Relaxed structures: R3m InSe(0001) on Ama2 Sr2SnS4(100)

10 cells of InSe(0001) on 4 of Sr2SnS4(100), with [10-10] along [001]; the film is strained by +4.4% and +2.7% in the plane and −2.5% along its normal. The learned potential PET-MAD placed the film on the substrate, for up to three pairs of terminations. DFT then relaxed up to 6 Å on each side of the interface, with the rest of the substrate held and the rest of the film rigid, and the same atoms of each slab alone.

The interface (60 In, 64 S, 60 Se, 16 Sn and 32 Sr atoms), relaxed in r2SCAN+rVV10:
232
Lattice="4.1895 5.9473 0 -16.8848 11.8945 0 0 0 57.6" pbc="T T F"
Sr -4.183 11.736 7.115
Sr -12.625 17.683 7.115
S 1.395 6.453 7.292
S -7.047 12.401 7.292
S -5.47 6.173 7.405
S -13.912 12.12 7.405
S -2.026 7.355 8.949
S -10.468 13.302 8.949
Sn -4.41 7.521 9.088
Sn -12.853 13.468 9.088
S 0.215 1.629 9.233
Sn -2.212 1.814 9.209
S -2.569 4.146 9.182
S -8.227 7.576 9.233
Sn -10.654 7.761 9.209
S -4.806 9.914 9.218
S -11.011 10.093 9.182
S -13.248 15.861 9.218
Sr 0.517 4.479 9.361
Sr -7.926 10.427 9.361
Sr -5.493 4.103 9.616
Sr -13.935 10.05 9.616
S -5.092 6.593 11.223
S 1.191 6.664 11.216
S -13.535 12.54 11.223
S -7.251 12.611 11.216
Sr 0.012 0.019 11.687
Sr -8.43 5.966 11.687
Sr -2.135 6.019 11.651
Sr -10.577 11.966 11.651
S -0.506 3.337 12.248
S -8.948 9.284 12.248
S -2.632 9.284 12.248
S -11.075 15.231 12.248
Sr -2.451 2.074 14.198
Sn -5.993 4.462 14.198
Sn 0.323 4.462 14.198
S -3.642 4.895 14.198
S 2.674 4.895 14.198
S -7.079 6.631 14.198
S -0.763 6.631 14.198
Sr -10.893 8.021 14.198
Sr -4.577 8.021 14.198
Sn -14.435 10.409 14.198
Sn -8.119 10.409 14.198
S -12.084 10.842 14.198
S -5.769 10.842 14.198
S -15.521 12.579 14.198
S -9.205 12.579 14.198
Sr -13.019 13.969 14.198
S -0.506 3.337 16.148
S -8.948 9.284 16.148
S -2.632 9.284 16.148
S -11.075 15.231 16.148
Sr -2.129 5.944 16.697
Sr 4.187 5.943 16.697
Sr -10.571 11.891 16.697
Sr -4.255 11.891 16.697
S -5.13 6.594 17.245
S 1.186 6.594 17.245
S -13.573 12.541 17.245
S -7.257 12.541 17.245
S 0.185 1.514 19.195
Sn -2.224 1.807 19.195
S -2.607 4.166 19.195
Sr -5.664 4.338 19.195
Sr 0.652 4.338 19.195
S -8.257 7.461 19.195
S -1.941 7.461 19.195
Sn -10.666 7.754 19.195
Sn -4.35 7.754 19.195
S -11.049 10.113 19.195
S -4.733 10.113 19.195
Sr -14.107 10.285 19.195
Sr -7.791 10.285 19.195
S -10.384 13.409 19.195
Sn -12.793 13.701 19.195
S -13.175 16.06 19.195
S -5.134 6.571 21.135
S -13.604 12.519 21.134
S -7.219 12.526 21.139
S 1.21 6.594 21.15
Sr -8.354 5.965 21.724
Sr -2.105 5.969 21.703
Sr -10.569 11.881 21.706
Sr -16.796 11.946 21.767
S -8.863 9.286 22.15
S -11.148 15.25 22.134
S -0.394 3.36 22.171
S -2.607 9.322 22.167
Sr -13.38 14.126 23.728
Sr -4.769 8.055 23.808
Sr -2.378 2.063 23.964
Sr -10.662 7.87 24.034
Sn -8.075 10.393 24.14
S -12.219 10.517 24.051
S -9.078 12.608 24.142
Sn 0.319 4.499 24.184
S -3.787 4.848 24.187
S -0.722 6.692 24.206
S -5.754 10.822 24.221
Sn -6.17 4.384 24.284
S 2.63 5.002 24.283
Sn -10.413 16.148 24.255
S -7.147 6.566 24.441
S -15.518 12.392 24.521
S -11.386 14.7 25.916
S -0.723 3.392 26.034
S -2.821 8.892 26.003
S -9.098 9.398 26.067
Sr -10.82 11.807 26.174
Sr -2.273 5.921 26.418
Se -0.434 1.179 28.797
Se -3.832 3.576 28.831
Se -7.2 5.931 28.765
Se -6.78 10.102 28.768
Se -13.923 10.734 28.81
Se -13.582 14.885 28.786
Se -0.044 5.408 28.907
Se -10.617 8.295 28.873
Se -3.443 7.643 29.007
Se -10.171 12.452 29.132
In -1.421 3.347 30.006
In 2.41 5.183 30.033
In -8.16 8.128 29.968
In -4.426 9.968 29.996
In -14.936 12.924 30.017
In -11.216 14.772 30.001
In -4.902 5.689 30.102
In -1.005 7.564 30.121
In -11.635 10.413 30.145
In -7.668 12.229 30.098
In -1.437 3.366 32.821
In 2.345 5.153 32.835
In -8.188 8.131 32.798
In -4.406 9.918 32.814
In -14.946 12.886 32.824
In -11.168 14.684 32.818
In -4.829 5.738 32.87
In -1.029 7.544 32.888
In -11.575 10.498 32.899
In -7.779 12.282 32.869
Se -0.456 1.179 34.028
Se -3.833 3.558 34.028
Se -0.049 5.342 34.028
Se -7.21 5.937 34.028
Se -3.426 7.721 34.028
Se -10.586 8.316 34.028
Se -6.803 10.1 34.028
Se -13.963 10.695 34.028
Se -10.18 12.479 34.028
Se -13.557 14.858 34.028
Se 0.933 3.158 37.072
Se -2.444 5.537 37.072
Se 1.34 7.321 37.072
Se -5.82 7.916 37.072
Se -2.037 9.7 37.072
Se -9.197 10.294 37.072
Se -5.414 12.079 37.072
Se -12.574 12.673 37.072
Se -8.791 14.458 37.072
Se -12.168 16.837 37.072
In -0.456 1.186 38.264
In -3.833 3.565 38.264
In -0.05 5.349 38.264
In -7.21 5.944 38.264
In -3.427 7.728 38.264
In -10.587 8.323 38.264
In -6.804 10.107 38.264
In -13.964 10.702 38.264
In -10.181 12.486 38.264
In -13.557 14.865 38.264
In -0.448 1.19 41.057
In -3.825 3.568 41.057
In -0.042 5.353 41.057
In -7.202 5.947 41.057
In -3.419 7.731 41.057
In -10.579 8.326 41.057
In -6.796 10.11 41.057
In -13.956 10.705 41.057
In -10.173 12.489 41.057
In -13.549 14.868 41.057
Se 0.941 3.162 42.246
Se -2.436 5.541 42.246
Se 1.347 7.325 42.246
Se -5.813 7.92 42.246
Se -2.03 9.704 42.246
Se -9.19 10.298 42.246
Se -5.407 12.083 42.246
Se -12.567 12.677 42.246
Se -8.784 14.461 42.246
Se -12.161 16.84 42.246
Se -1.453 3.356 45.291
Se 2.33 5.14 45.291
Se -4.83 5.735 45.291
Se -1.047 7.519 45.291
Se -8.207 8.114 45.291
Se -4.424 9.898 45.291
Se -11.584 10.493 45.291
Se -7.801 12.277 45.291
Se -14.961 12.872 45.291
Se -11.178 14.656 45.291
In 0.941 3.169 46.482
In -2.436 5.548 46.482
In 1.347 7.332 46.482
In -5.813 7.927 46.482
In -2.03 9.711 46.482
In -9.19 10.306 46.482
In -5.407 12.09 46.482
In -12.567 12.684 46.482
In -8.784 14.469 46.482
In -12.161 16.848 46.482
In 0.943 3.165 49.282
In -2.434 5.544 49.282
In 1.35 7.328 49.282
In -5.81 7.923 49.282
In -2.027 9.707 49.282
In -9.187 10.301 49.282
In -5.404 12.085 49.282
In -12.564 12.68 49.282
In -8.781 14.464 49.282
In -12.158 16.843 49.282
Se -1.451 3.352 50.474
Se 2.333 5.137 50.474
Se -4.828 5.731 50.474
Se -1.044 7.515 50.474
Se -8.205 8.11 50.474
Se -4.421 9.894 50.474
Se -11.582 10.489 50.474
Se -7.798 12.273 50.474
Se -14.959 12.868 50.474
Se -11.175 14.652 50.474

The strained slab of R3m InSe(0001) alone (60 In and 60 Se atoms), relaxed in r2SCAN+rVV10:
120
Lattice="4.1895 5.9473 0 -16.8848 11.8945 0 0 0 35.84" pbc="T T F"
Se -0.452 1.177 7.109
Se -3.83 3.556 7.108
Se -0.046 5.339 7.108
Se -7.205 5.935 7.109
Se -3.422 7.721 7.109
Se -10.583 8.314 7.109
Se -6.8 10.099 7.111
Se -13.96 10.693 7.108
Se -10.177 12.477 7.109
Se -13.554 14.855 7.11
In -1.435 3.369 8.302
In 2.348 5.152 8.302
In -4.811 5.748 8.301
In -1.028 7.53 8.301
In -8.189 8.126 8.301
In -4.405 9.912 8.302
In -11.566 10.505 8.301
In -7.783 12.29 8.302
In -14.942 12.883 8.302
In -11.158 14.669 8.302
In -1.44 3.372 11.101
In 2.344 5.157 11.101
In -4.816 5.751 11.1
In -1.034 7.535 11.1
In -8.193 8.13 11.101
In -4.41 9.915 11.101
In -11.57 10.509 11.1
In -7.787 12.293 11.101
In -14.947 12.888 11.101
In -11.164 14.672 11.101
Se -0.458 1.181 12.286
Se -3.834 3.56 12.286
Se -0.051 5.345 12.286
Se -7.211 5.939 12.286
Se -3.428 7.723 12.286
Se -10.588 8.318 12.286
Se -6.805 10.102 12.286
Se -13.965 10.697 12.286
Se -10.182 12.481 12.286
Se -13.559 14.86 12.286
Se 0.931 3.16 15.331
Se -2.445 5.539 15.331
Se 1.338 7.323 15.331
Se -5.822 7.918 15.331
Se -2.039 9.702 15.331
Se -9.199 10.297 15.331
Se -5.416 12.081 15.331
Se -12.576 12.676 15.331
Se -8.793 14.46 15.331
Se -12.17 16.839 15.331
In -0.458 1.189 16.522
In -3.835 3.567 16.522
In -0.052 5.352 16.522
In -7.212 5.946 16.522
In -3.429 7.731 16.522
In -10.589 8.325 16.522
In -6.806 10.11 16.522
In -13.966 10.704 16.522
In -10.182 12.488 16.522
In -13.559 14.867 16.522
In -0.45 1.192 19.315
In -3.827 3.571 19.315
In -0.044 5.355 19.315
In -7.204 5.949 19.315
In -3.421 7.734 19.315
In -10.581 8.328 19.315
In -6.797 10.113 19.315
In -13.958 10.707 19.315
In -10.174 12.492 19.315
In -13.551 14.87 19.315
Se 0.939 3.164 20.504
Se -2.438 5.543 20.504
Se 1.345 7.327 20.504
Se -5.815 7.922 20.504
Se -2.032 9.706 20.504
Se -9.192 10.301 20.504
Se -5.409 12.085 20.504
Se -12.569 12.68 20.504
Se -8.786 14.464 20.504
Se -12.163 16.843 20.504
Se -1.455 3.358 23.549
Se 2.328 5.142 23.549
Se -4.832 5.737 23.549
Se -1.049 7.521 23.549
Se -8.209 8.116 23.549
Se -4.426 9.9 23.549
Se -11.586 10.495 23.549
Se -7.803 12.279 23.549
Se -14.963 12.874 23.549
Se -11.18 14.658 23.549
In 0.939 3.171 24.74
In -2.438 5.55 24.74
In 1.345 7.334 24.74
In -5.815 7.929 24.74
In -2.032 9.713 24.74
In -9.192 10.308 24.74
In -5.409 12.092 24.74
In -12.569 12.687 24.74
In -8.786 14.471 24.74
In -12.163 16.85 24.74
In 0.942 3.167 27.541
In -2.435 5.546 27.541
In 1.348 7.33 27.541
In -5.812 7.925 27.541
In -2.029 9.709 27.541
In -9.189 10.304 27.541
In -5.406 12.088 27.541
In -12.566 12.682 27.541
In -8.783 14.467 27.541
In -12.16 16.846 27.541
Se -1.453 3.355 28.732
Se 2.331 5.139 28.732
Se -4.83 5.734 28.732
Se -1.046 7.518 28.732
Se -8.207 8.113 28.732
Se -4.423 9.897 28.732
Se -11.583 10.491 28.732
Se -7.8 12.275 28.732
Se -14.96 12.87 28.732
Se -11.177 14.654 28.732
